Relaxed structures: Im-3m Nb(100) on R-3 CaPdF6(11-20)

8 cells of Nb(100) on 2 of CaPdF6(11-20), with [02-1] along [2-201]; the film is strained by +3.7% and −4.6% in the plane and +0.9% along its normal. The learned potential PET-MAD placed the film on the substrate, for up to three pairs of terminations. DFT then relaxed up to 6 Å on each side of the interface, with the rest of the substrate held and the rest of the film rigid, and the same atoms of each slab alone.

The interface (16 Ca, 96 F, 56 Nb and 16 Pd atoms), relaxed in r2SCAN+rVV10:
184
Lattice="1.2192 7.5257 0 -11.4085 0 0 0 0 44.8" pbc="T T F"
F -9.399 0.229 6.906
F -3.695 0.229 6.906
F -6.83 0.406 7.634
F -1.126 0.406 7.634
F -8.46 2.508 8.042
F -2.756 2.508 8.042
Pd -8.478 0.627 8.469
Pd -2.773 0.627 8.469
F -7.263 6.285 8.956
F -1.559 6.285 8.956
Ca -7.9 4.233 9.298
Ca -2.196 4.233 9.298
F -10.158 0.829 9.436
F -4.454 0.829 9.436
F -5.819 3.382 9.482
F -0.115 3.382 9.482
F -7.516 1.003 10.13
F -1.812 1.003 10.13
F -10.031 5.46 10.281
F -4.326 5.46 10.281
F -9.077 3.119 10.828
F -3.373 3.119 10.828
Ca -5.703 0.17 11.098
Ca 0.001 0.17 11.098
Pd -10.773 3.895 11.175
Pd -5.069 3.895 11.175
F -6.838 4.612 11.543
F -1.134 4.612 11.543
F -5.704 2.305 12.003
F 0 2.305 12.003
F -8.275 6.895 12.047
F -2.571 6.895 12.047
F -8.277 1.699 12.783
F -2.573 1.699 12.783
F -9.991 4.46 12.821
F -4.287 4.46 12.821
F -5.659 6.913 12.91
F 0.045 6.913 12.91
Pd -8.556 0 13.599
Pd -2.852 0 13.599
Ca -7.947 3.763 13.599
Ca -2.243 3.763 13.599
F -10.234 0.612 14.288
F -4.53 0.612 14.288
F -7.646 5.841 14.454
F -1.942 5.841 14.454
F -6.014 3.103 14.584
F -0.31 3.103 14.584
F -7.637 0.66 15.143
F -1.932 0.66 15.143
F -10.49 5.447 15.273
F -4.786 5.447 15.273
F -9.121 3.151 15.439
F -3.417 3.151 15.439
Ca -5.704 0 16.128
Ca 0 0 16.128
Pd -5.095 3.763 16.128
Pd 0.61 3.763 16.128
F -6.772 4.375 16.817
F -1.068 4.375 16.817
F -5.404 2.078 16.983
F 0.301 2.078 16.983
F -8.257 6.866 17.113
F -2.552 6.866 17.113
F -9.879 4.423 17.672
F -4.175 4.423 17.672
F -8.247 1.684 17.802
F -2.543 1.684 17.802
F -5.659 6.913 17.968
F 0.045 6.913 17.968
Pd -8.556 0 18.657
Pd -2.852 0 18.657
Ca -7.947 3.763 18.657
Ca -2.243 3.763 18.657
F -10.234 0.612 19.346
F -4.53 0.612 19.346
F -7.646 5.841 19.512
F -1.942 5.841 19.512
F -6.014 3.103 19.642
F -0.31 3.103 19.642
F -7.637 0.66 20.201
F -1.932 0.66 20.201
F -10.49 5.447 20.331
F -4.786 5.447 20.331
F -9.121 3.151 20.497
F -3.417 3.151 20.497
Ca -5.704 0 21.186
Ca 0 0 21.186
Pd -5.095 3.763 21.186
Pd 0.61 3.763 21.186
F -6.802 4.402 21.828
F -1.07 4.36 21.833
F -11.042 2.058 22.09
F -5.397 2.059 22.157
F -2.919 6.47 22.257
F -9.974 4.552 22.741
F -4.45 4.372 22.872
F -8.649 7.043 22.988
F -6.975 0.013 23.176
F -0.865 0.262 23.203
F -8.568 2.408 23.524
F -2.74 2.407 23.558
Ca -2.378 4.782 23.591
Ca -7.986 4.939 23.63
Pd -2.634 0.435 23.976
Ca -10.695 1.346 24.276
Ca -4.845 2.566 24.389
F -4.494 0.439 24.561
Pd -7.871 0.951 24.622
F -1.081 6.139 24.59
F -6.461 3.899 24.904
F 0.253 3.374 25.055
F -3.903 4.392 25.298
F -10.082 7.074 25.83
F -8.246 5.143 25.957
F -6.242 7.071 25.992
F -9.11 1.711 26.087
F -6.193 1.623 26.717
F -3.908 2.068 26.668
Pd -10.341 4.422 26.683
F -1.99 4.998 26.743
F -3.819 6.96 26.704
Pd -5.454 4.949 26.774
F -0.854 7.41 26.831
F -1.603 2.519 26.859
F 0.191 1.31 27.642
F -7.633 3.059 27.612
F -8.432 7.012 27.637
Nb 0.854 6.781 27.788
Nb -6.7 0.042 27.943
Nb -7.859 5.044 27.993
Nb -9.473 2.251 28.114
Nb -5.142 2.841 28.149
Nb -2.737 1.263 28.2
Nb -0.981 3.944 28.175
Nb -3.22 5.758 28.198
Nb -9.996 4.478 29.719
Nb -0.416 1.553 29.809
Nb -7.412 2.533 29.835
Nb -5.547 5.317 29.79
Nb -8.003 7.265 29.791
Nb -4.851 0.621 29.914
Nb -1.132 6.303 29.942
Nb -3.012 3.468 29.96
Nb -9.611 2.056 31.418
Nb -7.769 4.914 31.435
Nb -10.278 6.788 31.427
Nb -7.086 0.172 31.497
Nb -2.649 1.136 31.513
Nb -5.255 3.02 31.484
Nb -0.748 3.911 31.495
Nb -3.337 5.799 31.534
Nb -4.877 0.653 33.133
Nb -0.446 1.594 33.133
Nb -7.424 2.534 33.133
Nb -2.994 3.475 33.133
Nb -9.972 4.416 33.133
Nb -5.541 5.356 33.133
Nb -1.11 6.297 33.133
Nb -8.088 7.238 33.133
Nb -7.092 0.183 34.803
Nb -2.661 1.124 34.803
Nb -9.639 2.065 34.803
Nb -5.208 3.005 34.803
Nb -0.778 3.946 34.803
Nb -7.756 4.887 34.803
Nb -3.325 5.827 34.803
Nb -10.303 6.768 34.803
Nb -4.88 0.65 36.47
Nb -0.449 1.591 36.47
Nb -7.427 2.532 36.47
Nb -2.996 3.473 36.47
Nb -9.974 4.413 36.47
Nb -5.544 5.354 36.47
Nb -1.113 6.295 36.47
Nb -8.091 7.235 36.47
Nb -7.099 0.176 37.967
Nb -2.668 1.116 37.967
Nb -9.646 2.057 37.967
Nb -5.216 2.998 37.967
Nb -0.785 3.938 37.967
Nb -7.763 4.879 37.967
Nb -3.333 5.82 37.967
Nb -10.31 6.761 37.967

The slab of R-3 CaPdF6(11-20) alone (16 Ca, 96 F and 16 Pd atoms), relaxed in r2SCAN+rVV10:
128
Lattice="1.2192 7.5257 0 -11.4085 0 0 0 0 34.56" pbc="T T F"
F -9.399 0.229 6.77
F -3.695 0.229 6.77
F -6.83 0.406 7.498
F -1.126 0.406 7.498
F -8.46 2.508 7.906
F -2.756 2.508 7.906
Pd -8.478 0.627 8.333
Pd -2.773 0.627 8.333
F -7.263 6.285 8.819
F -1.559 6.285 8.819
Ca -7.9 4.233 9.162
Ca -2.196 4.233 9.162
F -10.158 0.829 9.3
F -4.454 0.829 9.3
F -5.819 3.382 9.346
F -0.115 3.382 9.346
F -7.516 1.003 9.994
F -1.812 1.003 9.994
F -10.031 5.46 10.145
F -4.326 5.46 10.145
F -9.077 3.119 10.691
F -3.373 3.119 10.691
Ca -5.703 0.17 10.962
Ca 0.001 0.17 10.962
Pd -10.773 3.895 11.038
Pd -5.069 3.895 11.038
F -6.838 4.612 11.406
F -1.134 4.612 11.406
F -5.704 2.305 11.867
F 0 2.305 11.867
F -8.275 6.895 11.911
F -2.571 6.895 11.911
F -8.277 1.699 12.646
F -2.573 1.699 12.646
F -9.991 4.46 12.685
F -4.287 4.46 12.685
F -5.659 6.913 12.774
F 0.045 6.913 12.774
Pd -8.556 0 13.462
Pd -2.852 0 13.462
Ca -7.947 3.763 13.462
Ca -2.243 3.763 13.462
F -10.234 0.612 14.151
F -4.53 0.612 14.151
F -7.646 5.841 14.317
F -1.942 5.841 14.317
F -6.014 3.103 14.448
F -0.31 3.103 14.448
F -7.637 0.66 15.006
F -1.932 0.66 15.006
F -10.49 5.447 15.136
F -4.786 5.447 15.136
F -9.121 3.151 15.303
F -3.417 3.151 15.303
Ca -5.704 0 15.992
Ca 0 0 15.992
Pd -5.095 3.763 15.992
Pd 0.61 3.763 15.992
F -6.772 4.375 16.68
F -1.068 4.375 16.68
F -5.404 2.078 16.846
F 0.301 2.078 16.846
F -8.257 6.866 16.977
F -2.552 6.866 16.977
F -9.879 4.423 17.535
F -4.175 4.423 17.535
F -8.247 1.684 17.665
F -2.543 1.684 17.665
F -5.659 6.913 17.832
F 0.045 6.913 17.832
Pd -8.556 0 18.52
Pd -2.852 0 18.52
Ca -7.947 3.763 18.52
Ca -2.243 3.763 18.52
F -10.234 0.612 19.209
F -4.53 0.612 19.209
F -7.646 5.841 19.375
F -1.942 5.841 19.375
F -6.014 3.103 19.506
F -0.31 3.103 19.506
F -7.637 0.66 20.064
F -1.932 0.66 20.064
F -10.49 5.447 20.194
F -4.786 5.447 20.194
F -9.121 3.151 20.361
F -3.417 3.151 20.361
Ca -5.704 0 21.049
Ca 0 0 21.049
Pd -5.095 3.763 21.049
Pd 0.61 3.763 21.049
F -11.026 2.043 21.826
F -6.768 4.335 21.786
F -1.05 4.335 21.819
F -8.157 6.806 21.839
F -2.433 6.906 21.814
F -5.387 2.069 21.852
F -9.852 4.404 22.575
F -4.125 4.376 22.584
F -8.004 1.433 22.659
F -2.401 1.617 22.662
F -5.583 6.651 23.033
F 0.072 6.906 23.08
Pd -7.332 7.328 23.477
Pd -1.727 7.515 23.468
Ca -7.987 3.545 23.579
F -4.694 0.631 23.822
Ca -2.216 3.676 23.768
F -10.232 0.546 23.935
F -0.292 2.622 24.228
F -7.955 5.726 24.335
F -2.419 5.924 24.361
F -6.273 2.649 24.561
F -3.647 2.799 25.129
F 0.57 5.16 25.055
F -7.785 0.295 25.158
F -2.235 0.496 25.179
F -9.2 2.977 25.354
Ca -4.493 7 25.443
Ca 1.059 7.28 25.498
F -5.219 4.961 25.606
Pd 0.4 3.419 25.86
Pd -5.261 3.111 26.167
F -1.418 3.875 26.153
F 0.21 1.651 26.621
F -5.292 1.248 26.671
F -6.857 3.426 27.079
F -10.402 4.242 27.429
F -4.251 3.568 27.664

The strained slab of Im-3m Nb(100) alone (56 Nb atoms), relaxed in r2SCAN+rVV10:
56
Lattice="1.2192 7.5257 0 -11.4085 0 0 0 0 23.04" pbc="T T F"
Nb -7.08 0.153 6.692
Nb -2.65 1.094 6.692
Nb -9.627 2.035 6.692
Nb -5.197 2.976 6.692
Nb -0.766 3.916 6.692
Nb -7.744 4.857 6.692
Nb -3.313 5.798 6.692
Nb -10.291 6.738 6.692
Nb -4.862 0.626 8.176
Nb -0.432 1.566 8.176
Nb -7.41 2.507 8.176
Nb -2.979 3.448 8.176
Nb -9.957 4.388 8.176
Nb -5.526 5.329 8.176
Nb -1.096 6.27 8.176
Nb -8.074 7.211 8.176
Nb -7.076 0.157 9.83
Nb -2.645 1.098 9.83
Nb -9.623 2.038 9.83
Nb -5.193 2.979 9.83
Nb -0.762 3.92 9.83
Nb -7.74 4.86 9.83
Nb -3.309 5.801 9.83
Nb -10.287 6.742 9.83
Nb -4.858 0.63 11.518
Nb -0.428 1.57 11.518
Nb -7.406 2.511 11.518
Nb -2.975 3.452 11.518
Nb -9.953 4.392 11.518
Nb -5.522 5.333 11.518
Nb -1.092 6.274 11.518
Nb -8.07 7.215 11.518
Nb -7.073 0.16 13.188
Nb -2.642 1.101 13.188
Nb -9.62 2.041 13.188
Nb -5.19 2.982 13.188
Nb -0.759 3.923 13.188
Nb -7.737 4.863 13.188
Nb -3.306 5.804 13.188
Nb -10.284 6.745 13.188
Nb -4.861 0.627 14.855
Nb -0.43 1.568 14.855
Nb -7.408 2.509 14.855
Nb -2.978 3.449 14.855
Nb -9.955 4.39 14.855
Nb -5.525 5.331 14.855
Nb -1.094 6.271 14.855
Nb -8.072 7.212 14.855
Nb -7.08 0.152 16.352
Nb -2.65 1.093 16.352
Nb -9.628 2.034 16.352
Nb -5.197 2.974 16.352
Nb -0.766 3.915 16.352
Nb -7.744 4.856 16.352
Nb -3.314 5.797 16.352
Nb -10.292 6.737 16.352
